Relaxed structures from a DFT study of gaseous C6H5Br; name: bromobenzene

They can include metastable forms and fragments. An ion may have rearranged or come apart. Learned potentials proposed many of the starting structures.

The neutral form of the molecule with SMILES Brc1ccccc1 (1 Br, 6 C and 5 H atoms, singlet), relaxed in ωB97X-D3(BJ):
12
pbc="F F F"
Br 2.893 -1.359 0.102
C 1.182 -0.555 0.042
C 1.083 0.827 0
C -0.177 1.411 -0.045
C -1.319 0.619 -0.046
C -1.2 -0.764 -0.003
C 0.054 -1.361 0.04
H 1.979 1.436 0.002
H -0.263 2.492 -0.079
H -2.3 1.08 -0.081
H -2.088 -1.388 -0.004
H 0.156 -2.439 0.074

The cation of the molecule with SMILES Brc1ccccc1 (1 Br, 6 C and 5 H atoms, charge +1, doublet), relaxed in ωB97X-D3(BJ):
12
pbc="F F F"
Br 2.777 -1.441 0.07
C 1.167 -0.606 0.029
C 1.123 0.82 0.007
C -0.093 1.439 -0.025
C -1.273 0.661 -0.032
C -1.23 -0.752 -0.009
C -0.024 -1.391 0.022
H 2.051 1.379 0.015
H -0.161 2.52 -0.043
H -2.236 1.161 -0.057
H -2.153 -1.319 -0.016
H 0.052 -2.471 0.041

The anion of the molecule with SMILES Brc1ccccc1 (1 Br, 6 C and 5 H atoms, charge -1, doublet), relaxed in ωB97X-D3(BJ):
12
pbc="F F F"
Br 3.682 -1.5 0.101
C 1.145 -0.469 0.015
C 0.978 0.902 -0.025
C -0.314 1.43 -0.045
C -1.417 0.579 -0.027
C -1.228 -0.8 0.013
C 0.064 -1.329 0.034
H 1.844 1.557 -0.04
H -0.463 2.507 -0.076
H -2.422 0.991 -0.043
H -2.09 -1.463 0.028
H 0.221 -2.404 0.066

The neutral form of the molecule with SMILES Brc1[c]cccc1 (1 Br, 6 C and 4 H atoms, doublet), relaxed in ωB97X-D3(BJ):
11
pbc="F F F"
Br 3.164 -1.03 -0.023
C 1.344 -0.534 0.005
C 0.359 -1.458 0.201
C -0.985 -1.19 0.236
C -1.358 0.144 0.054
C -0.388 1.12 -0.148
C 0.963 0.794 -0.174
H -1.724 -1.966 0.395
H -2.408 0.414 0.072
H -0.685 2.153 -0.287
H 1.719 1.554 -0.332

The cation of the molecule with SMILES Brc1[c]cccc1 (1 Br, 6 C and 4 H atoms, charge +1, singlet), relaxed in ωB97X-D3(BJ):
11
pbc="F F F"
Br 3.193 -0.787 0.718
C 1.431 -0.388 0.344
C 0.32 -1.048 0.651
C -0.996 -1.119 0.591
C -1.363 0.05 -0.135
C -0.406 0.948 -0.597
C 0.95 0.745 -0.373
H -1.69 -1.855 0.976
H -2.425 0.194 -0.304
H -0.723 1.826 -1.145
H 1.711 1.434 -0.727

The anion of the molecule with SMILES Brc1[c]cccc1 (1 Br, 6 C and 4 H atoms, charge -1, singlet), relaxed in ωB97X-D3(BJ):
11
pbc="F F F"
Br 3.212 -0.937 -0.034
C 1.248 -0.571 0.017
C 0.385 -1.616 0.221
C -0.958 -1.171 0.228
C -1.35 0.155 0.05
C -0.388 1.144 -0.15
C 0.952 0.776 -0.169
H -1.756 -1.903 0.381
H -2.406 0.425 0.068
H -0.672 2.184 -0.29
H 1.733 1.515 -0.322
